Relaxed structures from a DFT study of these cases:
- interstitial N in W5Si3 (I4/mcm)
- off-center N on Si's site in W5Si3 (I4/mcm)
- off-center N on W's site in W5Si3 (I4/mcm)

They can include metastable forms and reference structures, such as a clean host or a free molecule. Learned potentials proposed many of the starting structures, and made any amorphous part.

A periodic cell (NSi72W120), relaxed in r2SCAN:
193
Lattice="9.6167 9.6167 0 9.6167 -9.6167 0 0 9.6167 -14.8322" pbc="T T T"
Si 11.231 3.194 -14.825
Si 8.003 6.422 -14.831
W 15.071 6.926 -14.823
Si 12.806 8.005 -14.815
W 17.116 8.971 -14.823
Si 16.036 11.235 -14.815
Si 11.249 12.793 -14.793
Si 9.633 0.017 -13.596
Si 4.809 4.809 -13.596
W 9.615 4.81 -13.596
Si 14.408 4.792 -13.596
N 16.829 7.213 -13.596
W 4.81 9.615 -13.596
Si 9.616 9.616 -13.596
W 14.432 9.61 -13.569
W 9.61 14.432 -13.623
Si 12.811 1.614 -12.368
W 10.34 2.15 -12.354
Si 7.998 3.2 -12.356
W 12.275 4.085 -12.354
W 6.954 5.537 -12.358
W 16.543 5.455 -12.369
Si 1.619 6.42 -12.377
Si 11.225 6.427 -12.356
W 4.083 6.961 -12.362
W 8.888 7.471 -12.358
W 18.587 7.499 -12.369
Si 6.422 8.003 -12.362
W 2.146 8.886 -12.354
W 7.464 10.342 -12.362
Si 12.793 11.249 -12.399
W 10.327 11.771 -12.356
W 5.539 12.279 -12.354
Si 8.005 12.806 -12.377
W 12.271 13.715 -12.356
W 7.471 0.742 -12.313
W 5.52 2.663 -12.349
W 13.683 6.954 -12.313
W 11.762 8.905 -12.349
Si 15.99 8.052 -12.172
Si 9.623 0.003 -11.111
Si 4.803 4.813 -11.121
W 9.616 4.81 -11.124
Si 14.422 4.802 -11.111
W 4.808 9.617 -11.123
Si 9.612 9.622 -11.121
W 14.368 9.673 -11.102
W 9.606 14.436 -11.137
W 10.337 -2.152 -9.861
W 7.454 -0.717 -9.878
W 11.769 0.723 -9.883
Si 6.418 1.625 -9.879
W 8.895 2.157 -9.88
W 4.071 2.672 -9.872
W 13.702 2.656 -9.883
Si 11.232 3.193 -9.889
W 6.956 4.089 -9.885
W 16.577 4.088 -9.861
W 2.652 5.541 -9.884
W 12.268 5.53 -9.88
Si 8 6.425 -9.891
Si 17.61 6.432 -9.908
W 5.53 6.962 -9.887
W 15.142 6.971 -9.878
W 10.336 7.469 -9.885
Si 3.191 8.004 -9.888
Si 12.8 8.007 -9.879
W 7.463 8.895 -9.887
W 11.753 10.354 -9.872
Si 6.421 11.234 -9.888
W 8.884 11.773 -9.884
Si 11.221 12.821 -9.891
Si 4.805 4.814 -8.65
W 9.616 4.809 -8.654
W 4.809 9.616 -8.65
Si 9.611 9.62 -8.65
W 9.605 14.437 -8.661
Si 9.614 0.004 -8.646
Si 14.421 4.811 -8.646
W 14.418 9.624 -8.64
W 8.887 -2.149 -7.405
Si 6.42 -1.612 -7.41
W 11.769 -0.726 -7.413
W 7.462 0.732 -7.406
Si 3.191 1.618 -7.409
Si 12.813 1.612 -7.419
W 10.345 2.152 -7.412
W 5.532 2.661 -7.412
W 15.151 2.656 -7.413
Si 8.002 3.195 -7.417
W 2.651 4.085 -7.414
W 12.273 4.08 -7.412
W 6.959 5.534 -7.418
W 16.574 5.538 -7.405
Si 1.612 6.425 -7.421
Si 11.231 6.423 -7.417
W 4.082 6.961 -7.416
W 13.693 6.963 -7.406
W 8.891 7.466 -7.418
Si 6.423 8.002 -7.419
W 11.764 8.893 -7.412
W 7.464 10.343 -7.416
W 10.34 11.774 -7.414
Si 8 12.813 -7.421
W 9.614 -4.805 -6.185
W 4.809 -0.001 -6.172
Si 9.618 0 -6.179
W 14.428 -0.003 -6.175
Si 4.807 4.809 -6.182
W 9.616 4.809 -6.188
Si 14.425 4.807 -6.179
Si 9.616 9.618 -6.182
Si 11.234 3.191 -4.951
W 6.963 4.076 -4.955
Si 8.005 6.42 -4.95
W 5.538 6.957 -4.955
W 10.349 7.462 -4.955
W 7.468 8.887 -4.955
Si 8.002 -3.194 -4.942
W 10.343 -2.153 -4.944
Si 12.813 -1.617 -4.939
W 7.466 -0.726 -4.943
W 11.774 0.723 -4.946
Si 6.423 1.614 -4.943
Si 16.042 1.612 -4.939
W 8.893 2.147 -4.948
W 4.08 2.657 -4.948
W 13.702 2.651 -4.946
Si 1.612 3.196 -4.942
W 16.578 4.082 -4.944
W 2.656 5.534 -4.947
W 12.278 5.532 -4.948
W 15.151 6.959 -4.943
Si 12.811 8.002 -4.943
W 11.769 10.345 -4.948
W 8.891 11.769 -4.947
W 9.616 -4.808 -3.71
W 4.809 -0.001 -3.706
Si 9.62 -0.005 -3.71
W 14.437 -0.012 -3.699
Si 4.811 4.804 -3.715
W 9.624 4.801 -3.72
Si 14.43 4.805 -3.71
Si 9.621 9.614 -3.715
W 6.962 -4.087 -2.473
Si 11.234 -3.196 -2.473
W 13.705 -2.657 -2.499
W 8.895 -2.154 -2.473
Si 6.425 -1.617 -2.469
W 11.773 -0.733 -2.476
W 7.469 0.719 -2.475
W 17.082 0.72 -2.499
Si 3.193 1.616 -2.471
Si 12.821 1.604 -2.469
W 10.354 2.137 -2.489
W 0.723 2.152 -2.477
W 5.53 2.651 -2.481
W 15.158 2.652 -2.476
Si 8.007 3.183 -2.481
Si 17.621 3.191 -2.473
W 2.656 4.086 -2.477
W 12.288 4.071 -2.489
W 6.971 5.526 -2.483
Si 11.242 6.418 -2.481
W 13.706 6.956 -2.475
W 8.9 7.454 -2.483
Si 6.432 7.993 -2.452
W 11.774 8.895 -2.481
W 9.673 4.752 -1.258
W 9.617 -4.808 -1.237
W 4.81 -0.001 -1.236
Si 9.622 -0.004 -1.239
W 14.436 -0.011 -1.223
Si 4.802 4.805 -1.249
Si 14.429 4.803 -1.239
Si 9.62 9.623 -1.249
Si 8.052 6.373 -0.188
W 8.886 -7.471 -0.006
W 6.961 -5.534 0.001
W 12.279 -4.077 -0.006
W 5.537 -2.663 -0.002
W 10.342 -2.153 0.001
Si 3.2 -1.618 -0.004
W 7.471 -0.728 -0.002
W 2.15 0.724 -0.006
W 11.771 0.71 -0.004
Si 6.427 1.608 -0.004
W 8.905 2.145 -0.011
W 4.085 2.658 -0.006
W 13.715 2.654 -0.004
W 6.954 4.066 -0.047
W 12.28 5.52 -0.011
W 10.359 7.471 -0.047

A periodic cell (NSi72W120), relaxed in r2SCAN:
193
Lattice="9.6167 9.6167 0 9.6167 -9.6167 0 0 9.6167 -14.8322" pbc="T T T"
W 6.965 4.082 -14.828
W 15.128 6.956 -14.825
W 10.337 7.462 -14.829
W 17.083 8.902 -14.829
W 11.781 10.273 -14.818
Si 6.405 11.228 -14.829
W 8.838 11.758 -14.784
W 13.798 12.227 -14.764
W 4.083 12.278 -14.83
W 6.944 13.724 -14.829
Si 7.968 16.074 -14.788
W 10.337 17.077 -14.827
Si 11.276 12.633 -14.427
Si 9.619 -0.002 -13.598
Si 4.794 4.8 -13.607
W 9.62 4.804 -13.598
Si 14.415 4.806 -13.591
W 4.796 9.6 -13.601
Si 9.606 9.601 -13.58
W 14.436 9.603 -13.586
W 9.57 14.436 -13.574
W 7.466 0.725 -12.355
Si 12.805 1.605 -12.365
W 10.341 2.147 -12.355
Si 8.007 3.191 -12.363
W 12.272 4.078 -12.358
W 6.955 5.517 -12.364
Si 1.601 6.415 -12.353
Si 11.229 6.417 -12.36
W 4.07 6.941 -12.388
W 13.695 6.957 -12.353
W 8.885 7.453 -12.361
W 18.505 7.477 -12.353
Si 6.41 7.983 -12.369
W 2.145 8.88 -12.368
W 5.521 12.264 -12.356
W 5.544 2.648 -12.333
W 16.563 5.525 -12.346
Si 16.041 7.996 -12.345
W 11.764 8.881 -12.332
W 7.45 10.316 -12.347
Si 12.794 11.23 -12.345
W 10.293 11.727 -12.267
Si 7.981 12.799 -12.341
W 12.279 13.717 -12.334
Si 9.619 0 -11.122
Si 4.811 4.808 -11.121
W 9.614 4.805 -11.125
Si 14.421 4.803 -11.122
W 4.797 9.601 -11.128
Si 9.598 9.585 -11.103
W 14.421 9.618 -11.121
W 9.607 14.419 -11.113
W 10.34 -2.15 -9.883
W 7.468 -0.724 -9.885
W 11.766 0.721 -9.888
Si 6.427 1.615 -9.885
W 8.893 2.151 -9.886
W 4.082 2.657 -9.885
W 13.695 2.653 -9.889
Si 11.23 3.192 -9.89
W 6.958 4.083 -9.882
W 16.57 4.072 -9.881
W 2.655 5.539 -9.872
W 12.273 5.531 -9.89
Si 7.995 6.42 -9.893
Si 17.619 6.421 -9.887
W 5.523 6.954 -9.888
W 15.152 6.961 -9.889
W 10.34 7.456 -9.882
Si 3.187 7.998 -9.89
Si 12.81 8.002 -9.885
W 7.454 8.885 -9.882
W 11.763 10.339 -9.874
Si 6.411 11.221 -9.893
W 8.873 11.762 -9.858
Si 11.231 12.806 -9.89
Si 4.807 4.809 -8.651
W 9.612 4.804 -8.656
Si 14.428 4.809 -8.661
W 4.804 9.612 -8.653
W 14.43 9.623 -8.652
Si 9.619 0.003 -8.649
Si 9.614 9.612 -8.645
W 9.62 14.419 -8.648
Si 11.233 -3.187 -7.421
W 8.896 -2.142 -7.412
Si 6.432 -1.605 -7.423
W 11.768 -0.72 -7.411
W 7.471 0.731 -7.414
Si 3.197 1.618 -7.415
Si 12.812 1.613 -7.416
W 10.343 2.155 -7.418
W 5.537 2.663 -7.418
W 15.157 2.655 -7.426
Si 8.005 3.196 -7.405
W 2.657 4.086 -7.414
W 12.278 4.08 -7.426
W 6.957 5.535 -7.416
W 16.591 5.543 -7.426
Si 11.233 6.426 -7.438
W 4.081 6.963 -7.413
W 13.708 6.972 -7.438
W 8.887 7.466 -7.423
Si 6.42 8 -7.417
W 11.771 8.894 -7.418
W 7.463 10.338 -7.414
W 10.346 11.769 -7.414
Si 8.007 12.81 -7.411
W 9.628 -4.799 -6.179
W 4.816 0.008 -6.182
Si 9.626 0.014 -6.171
W 14.427 0.002 -6.178
Si 4.805 4.812 -6.182
W 9.622 4.819 -6.186
Si 14.449 4.818 -6.209
Si 9.617 9.62 -6.182
W 13.716 2.668 -4.973
Si 11.242 3.214 -4.966
W 6.952 4.088 -4.951
W 16.608 4.085 -4.972
W 12.303 5.581 -5.028
Si 7.996 6.431 -4.953
W 15.164 6.988 -4.98
W 10.338 7.478 -4.961
Si 8.012 -3.182 -4.941
W 10.344 -2.139 -4.943
Si 12.811 -1.605 -4.941
W 7.483 -0.71 -4.942
W 11.775 0.742 -4.925
Si 6.436 1.625 -4.949
Si 16.048 1.622 -4.94
W 8.91 2.166 -4.93
W 4.089 2.66 -4.947
Si 1.621 3.2 -4.942
W 2.659 5.541 -4.945
W 5.53 6.965 -4.95
Si 12.817 8.029 -4.942
W 7.465 8.896 -4.946
W 11.768 10.35 -4.949
W 8.903 11.768 -4.948
Si 14.524 4.842 -3.771
W 9.621 -4.802 -3.708
W 4.825 0.014 -3.709
Si 9.626 0.029 -3.692
W 14.431 0.007 -3.704
Si 4.798 4.81 -3.714
W 9.604 4.833 -3.72
Si 9.621 9.615 -3.709
W 12.407 4.152 -2.716
Si 11.239 6.469 -2.571
W 6.984 -4.078 -2.473
Si 11.234 -3.189 -2.47
W 13.701 -2.656 -2.476
W 8.906 -2.13 -2.467
Si 6.438 -1.603 -2.469
W 11.766 -0.728 -2.483
W 7.479 0.748 -2.463
W 17.092 0.722 -2.479
Si 3.191 1.618 -2.478
W 0.727 2.151 -2.477
W 5.517 2.661 -2.467
W 15.167 2.665 -2.48
Si 7.982 3.205 -2.485
Si 17.627 3.193 -2.467
W 2.656 4.085 -2.474
W 6.925 5.526 -2.498
W 13.731 6.961 -2.509
W 8.894 7.465 -2.462
Si 6.426 7.999 -2.466
W 11.777 8.903 -2.479
Si 12.822 1.616 -2.45
W 10.338 2.225 -2.394
Si 14.437 4.789 -1.26
W 9.622 -4.807 -1.237
W 4.798 -0.007 -1.238
Si 9.62 0.028 -1.225
W 14.431 -0.004 -1.23
N 11.217 3.782 -1.167
Si 4.799 4.813 -1.237
W 9.538 4.869 -1.221
Si 9.624 9.611 -1.236
W 12.213 5.406 -0.129
W 8.904 -7.467 -0.001
Si 11.233 -6.432 -0.002
W 12.268 -4.092 0.001
Si 7.995 -3.194 -0.006
W 5.512 -2.681 -0.014
Si 3.178 -1.663 -0.022
Si 12.812 -1.635 -0.001
W 7.46 -0.733 -0.002
W 2.158 0.714 -0.002
Si 16.071 1.605 -0.008

A periodic cell (NSi72W120), relaxed in r2SCAN:
193
Lattice="9.6167 9.6167 0 9.6167 -9.6167 0 0 9.6167 -14.8322" pbc="T T T"
W 12.276 5.536 -14.83
W 5.55 6.954 -14.817
W 15.136 6.966 -14.829
W 10.345 7.468 -14.83
W 7.472 8.897 -14.829
W 17.088 8.9 -14.824
W 11.775 10.327 -14.829
W 2.146 10.358 -14.817
Si 16.042 11.233 -14.825
W 4.089 12.28 -14.829
W 13.708 12.279 -14.824
Si 11.238 12.78 -14.808
Si 7.972 16.047 -14.808
W 12.327 15.077 -14.745
W 10.268 17.136 -14.745
Si 9.596 0.045 -13.569
Si 4.853 4.788 -13.569
W 9.617 4.809 -13.596
Si 14.428 4.811 -13.595
W 4.809 9.617 -13.602
Si 9.62 9.62 -13.595
W 14.424 9.616 -13.594
W 9.595 14.403 -13.576
Si 12.809 1.616 -12.361
Si 8.003 3.195 -12.363
W 12.278 4.088 -12.359
W 16.569 5.537 -12.351
Si 1.611 6.419 -12.367
Si 11.231 6.423 -12.361
W 4.083 6.954 -12.361
W 13.699 6.958 -12.355
W 8.896 7.469 -12.359
Si 6.424 8 -12.361
Si 16.03 8.004 -12.359
W 2.146 8.891 -12.361
W 11.766 8.89 -12.355
W 7.467 10.342 -12.361
Si 12.812 11.221 -12.359
W 10.345 11.761 -12.351
W 5.533 12.275 -12.361
W 7.458 0.728 -12.336
W 10.343 2.162 -12.347
W 5.536 2.65 -12.336
W 6.97 5.535 -12.347
W 18.484 7.471 -12.312
Si 7.997 12.806 -12.342
W 12.28 13.676 -12.312
Si 9.617 0.006 -11.113
Si 4.814 4.808 -11.113
W 9.617 4.809 -11.123
Si 14.423 4.808 -11.123
W 4.809 9.617 -11.129
Si 9.616 9.615 -11.123
W 14.424 9.615 -11.119
W 9.621 14.429 -11.115
W 10.345 -2.151 -9.886
W 7.46 -0.722 -9.876
W 11.769 0.724 -9.89
Si 6.422 1.614 -9.876
W 8.888 2.154 -9.883
W 4.086 2.652 -9.876
W 13.701 2.655 -9.892
Si 11.232 3.192 -9.89
W 6.963 4.08 -9.883
W 16.576 4.082 -9.887
W 2.658 5.537 -9.886
W 12.272 5.535 -9.889
Si 8.001 6.424 -9.89
Si 17.617 6.424 -9.883
W 5.532 6.96 -9.89
W 15.149 6.957 -9.884
W 10.343 7.464 -9.889
Si 3.196 8.004 -9.896
Si 12.81 8.002 -9.888
W 7.463 8.893 -9.892
W 11.766 10.34 -9.884
Si 6.422 11.231 -9.892
W 8.89 11.768 -9.887
Si 11.232 12.809 -9.883
W 9.621 4.813 -8.653
Si 14.426 4.806 -8.657
W 4.808 9.617 -8.656
Si 9.614 9.617 -8.657
Si 9.617 -0.002 -8.65
Si 4.807 4.809 -8.65
W 14.423 9.614 -8.65
W 9.618 14.426 -8.648
W 8.893 -2.152 -7.416
Si 6.424 -1.617 -7.417
W 11.767 -0.726 -7.418
W 7.464 0.724 -7.415
Si 3.192 1.615 -7.417
Si 12.813 1.61 -7.417
W 10.344 2.148 -7.424
W 5.532 2.656 -7.415
W 15.149 2.654 -7.423
Si 8.002 3.194 -7.414
W 2.656 4.085 -7.416
W 12.273 4.069 -7.44
W 6.956 5.536 -7.424
W 16.58 5.532 -7.421
Si 1.614 6.423 -7.415
Si 11.231 6.423 -7.407
W 4.082 6.959 -7.418
W 13.7 6.956 -7.422
W 8.878 7.464 -7.44
Si 6.418 8.004 -7.417
W 11.764 8.891 -7.422
W 7.462 10.341 -7.423
W 10.34 11.772 -7.421
Si 8.001 12.809 -7.414
W 9.616 -4.809 -6.178
W 4.802 -0.006 -6.18
Si 9.617 -0.002 -6.183
W 14.425 0 -6.182
Si 4.806 4.808 -6.183
W 9.615 4.807 -6.184
Si 14.439 4.797 -6.193
Si 9.606 9.63 -6.193
W 11.766 0.722 -4.951
Si 6.421 1.613 -4.952
W 8.889 2.143 -4.953
Si 11.23 3.184 -4.953
W 6.952 4.08 -4.953
W 12.297 5.501 -4.998
Si 7.993 6.421 -4.953
W 5.53 6.958 -4.951
W 15.154 6.962 -4.966
W 10.31 7.488 -4.998
Si 12.799 7.991 -4.951
W 11.77 10.346 -4.966
Si 8.005 -3.193 -4.943
W 10.343 -2.15 -4.948
Si 12.811 -1.614 -4.941
W 7.464 -0.729 -4.948
Si 16.043 1.618 -4.941
W 4.079 2.656 -4.948
W 13.71 2.652 -4.945
Si 1.616 3.197 -4.943
W 16.581 4.088 -4.945
W 2.658 5.535 -4.948
W 7.461 8.901 -4.945
W 8.896 11.773 -4.945
W 9.62 -4.805 -3.706
W 4.81 0.001 -3.715
Si 9.616 -0.004 -3.712
W 14.427 0.002 -3.71
Si 4.805 4.808 -3.712
W 9.6 4.792 -3.715
Si 14.439 4.808 -3.717
Si 9.616 9.631 -3.717
Si 11.327 6.519 -2.855
W 6.966 -4.086 -2.47
Si 11.236 -3.189 -2.471
W 13.705 -2.661 -2.473
W 8.899 -2.152 -2.471
Si 6.444 -1.608 -2.465
W 11.764 -0.72 -2.473
W 7.465 0.719 -2.48
W 17.083 0.734 -2.465
Si 3.2 1.635 -2.465
Si 12.813 1.603 -2.474
W 10.331 2.147 -2.476
W 0.722 2.158 -2.47
W 5.527 2.657 -2.48
W 15.159 2.658 -2.465
Si 7.985 3.176 -2.483
Si 17.623 3.198 -2.466
W 12.307 4.021 -2.522
W 2.657 4.09 -2.471
W 6.956 5.523 -2.476
W 13.774 6.974 -2.49
W 8.83 7.499 -2.522
Si 6.412 8.005 -2.474
W 11.783 8.966 -2.49
W 9.622 -4.803 -1.234
W 4.819 0.011 -1.238
Si 9.617 0 -1.236
W 14.425 0 -1.234
Si 4.808 4.809 -1.236
W 9.611 4.803 -1.248
Si 14.411 4.811 -1.234
N 11.01 6.201 -1.196
Si 9.619 9.603 -1.234
W 8.898 -7.461 -0.005
Si 11.236 -6.418 0
W 6.964 -5.527 -0.005
Si 8.007 -3.189 0
Si 3.202 -1.606 -0.018
Si 12.809 -1.616 0.001
Si 6.435 1.627 0
W 8.912 2.153 -0.005
W 6.961 4.104 -0.005

A periodic cell (NSi71W120), relaxed in r2SCAN:
192
Lattice="9.6167 9.6167 0 9.6167 -9.6167 0 0 9.6167 -14.8322" pbc="T T T"
W 8.862 2.165 -14.766
Si 11.241 3.205 -14.756
W 6.951 4.085 -14.828
W 12.271 5.543 -14.818
Si 7.991 6.434 -14.822
W 5.531 6.964 -14.824
Si 12.806 8.004 -14.827
W 17.047 8.883 -14.781
W 2.14 10.315 -14.774
W 4.088 12.273 -14.814
W 6.962 13.699 -14.831
W 10.325 17.087 -14.809
Si 9.601 0 -13.577
Si 4.802 4.814 -13.603
W 9.609 4.827 -13.583
Si 14.429 4.808 -13.591
W 4.803 9.605 -13.598
Si 9.614 9.62 -13.6
W 14.416 9.623 -13.598
W 9.61 14.43 -13.599
Si 12.811 1.615 -12.359
W 5.53 2.661 -12.364
Si 7.997 3.203 -12.353
W 6.952 5.539 -12.355
W 16.577 5.534 -12.36
Si 1.612 6.423 -12.373
Si 11.233 6.424 -12.354
W 4.074 6.967 -12.371
W 13.702 6.958 -12.358
W 8.889 7.469 -12.36
Si 6.421 8.003 -12.359
Si 16.036 8.001 -12.36
W 11.768 8.891 -12.365
W 7.462 10.347 -12.364
Si 12.806 11.236 -12.365
W 10.338 11.77 -12.37
Si 8.003 12.815 -12.36
W 12.271 13.705 -12.366
W 7.458 0.733 -12.341
W 10.346 2.157 -12.338
W 12.278 4.087 -12.346
W 18.506 7.459 -12.346
W 2.149 8.889 -12.34
W 5.54 12.269 -12.35
Si 9.616 0 -11.115
Si 4.804 4.816 -11.13
W 9.616 4.807 -11.116
Si 14.433 4.804 -11.118
W 4.807 9.62 -11.126
Si 9.616 9.616 -11.134
W 14.424 9.616 -11.132
W 9.62 14.424 -11.123
W 10.347 -2.155 -9.884
W 7.469 -0.728 -9.888
W 11.77 0.721 -9.878
Si 6.424 1.616 -9.895
W 8.891 2.151 -9.883
W 4.087 2.661 -9.902
W 13.705 2.654 -9.883
Si 11.236 3.189 -9.883
W 6.958 4.085 -9.891
W 16.583 4.074 -9.877
W 2.652 5.54 -9.899
W 12.277 5.53 -9.885
Si 8.001 6.419 -9.889
Si 17.619 6.421 -9.889
W 5.534 6.96 -9.888
W 15.156 6.952 -9.893
W 10.35 7.458 -9.907
Si 3.198 8.003 -9.888
Si 12.819 7.997 -9.896
W 7.46 8.889 -9.902
W 11.774 10.346 -9.91
Si 6.423 11.228 -9.875
W 8.889 11.766 -9.909
Si 11.232 12.811 -9.889
Si 4.808 4.812 -8.657
Si 9.617 9.601 -8.671
W 14.444 9.609 -8.666
W 9.605 14.42 -8.65
Si 9.62 -0.003 -8.648
W 9.623 4.8 -8.65
Si 14.431 4.802 -8.645
W 4.813 9.61 -8.649
W 8.883 7.43 -7.467
W 11.782 8.862 -7.482
Si 12.822 11.241 -7.492
W 10.315 11.757 -7.474
Si 11.227 -3.206 -7.392
W 8.9 -2.154 -7.416
W 11.771 -0.729 -7.411
W 7.471 0.722 -7.417
Si 12.819 1.612 -7.414
W 10.347 2.145 -7.41
W 5.543 2.655 -7.43
W 15.168 2.651 -7.406
Si 8.004 3.189 -7.421
Si 17.621 3.172 -7.355
W 2.657 4.088 -7.434
W 12.282 4.077 -7.414
W 6.957 5.53 -7.413
W 16.581 5.531 -7.425
Si 11.234 6.408 -7.394
W 4.083 6.962 -7.418
W 13.702 6.951 -7.421
Si 6.426 7.996 -7.383
Si 16.05 7.991 -7.426
W 7.47 10.325 -7.439
W 9.588 -4.83 -6.174
W 4.818 -0.022 -6.199
Si 9.62 -0.005 -6.176
W 14.443 0.014 -6.174
Si 4.811 4.807 -6.183
W 9.609 4.802 -6.177
Si 14.444 4.8 -6.172
Si 9.597 9.54 -6.215
W 11.8 10.36 -5.187
W 4.069 2.65 -4.967
Si 1.651 3.24 -5.044
W 15.145 6.969 -4.956
W 10.303 7.44 -4.964
Si 7.998 -3.207 -4.919
W 10.327 -2.163 -4.939
Si 12.811 -1.608 -4.949
W 7.462 -0.723 -4.943
W 11.77 0.725 -4.941
Si 6.42 1.613 -4.947
Si 16.122 1.613 -4.917
W 8.901 2.149 -4.942
W 13.721 2.649 -4.94
Si 11.246 3.198 -4.946
W 6.96 4.075 -4.946
W 16.598 4.066 -4.932
W 12.281 5.544 -4.943
W 2.679 5.553 -4.945
Si 7.995 6.426 -4.917
W 5.543 6.971 -4.938
Si 12.77 8.013 -4.888
W 7.513 8.905 -4.916
W 9.091 11.545 -4.793
W 9.641 -4.851 -3.694
W 4.766 0.024 -3.722
Si 9.616 -0.001 -3.708
W 14.426 0.005 -3.71
Si 4.805 4.805 -3.708
W 9.622 4.809 -3.706
Si 14.435 4.818 -3.708
N 10.452 10.452 -3.708
W 11.545 9.091 -2.623
W 6.969 -4.088 -2.46
Si 11.23 -3.197 -2.469
W 13.691 -2.657 -2.47
W 8.894 -2.155 -2.473
Si 6.41 -1.618 -2.497
W 11.766 -0.716 -2.474
W 7.454 0.71 -2.477
W 17.056 0.687 -2.452
Si 12.814 1.629 -2.47
W 10.342 2.154 -2.475
W 5.553 2.679 -2.471
W 15.16 2.664 -2.473
Si 8.009 3.194 -2.467
Si 17.63 3.153 -2.529
W 12.266 4.104 -2.476
W 6.971 5.543 -2.478
Si 11.23 6.505 -2.499
W 13.683 6.982 -2.484
W 8.905 7.513 -2.5
Si 6.426 7.995 -2.5
Si 3.24 1.651 -2.372
W 2.65 4.069 -2.449
W 0.743 2.183 -2.229
W 9.595 -4.798 -1.217
W 4.786 -0.029 -1.242
Si 9.611 0.003 -1.24
W 14.419 -0.008 -1.239
Si 4.807 4.811 -1.233
W 9.631 4.826 -1.242
Si 14.417 4.827 -1.244
Si 9.54 9.597 -1.201
Si 3.172 -1.613 -0.061
W 15.146 -2.66 -0.003
W 10.338 -2.146 0.001
W 7.463 -0.717 0
W 11.762 0.73 -0.006
Si 6.411 1.61 -0.024
Si 16.024 1.618 -0.022
W 8.887 2.154 -0.006
W 13.693 2.665 -0.002
Si 11.229 3.202 -0.003
W 12.267 5.551 -0.01
Si 7.996 6.426 -0.033
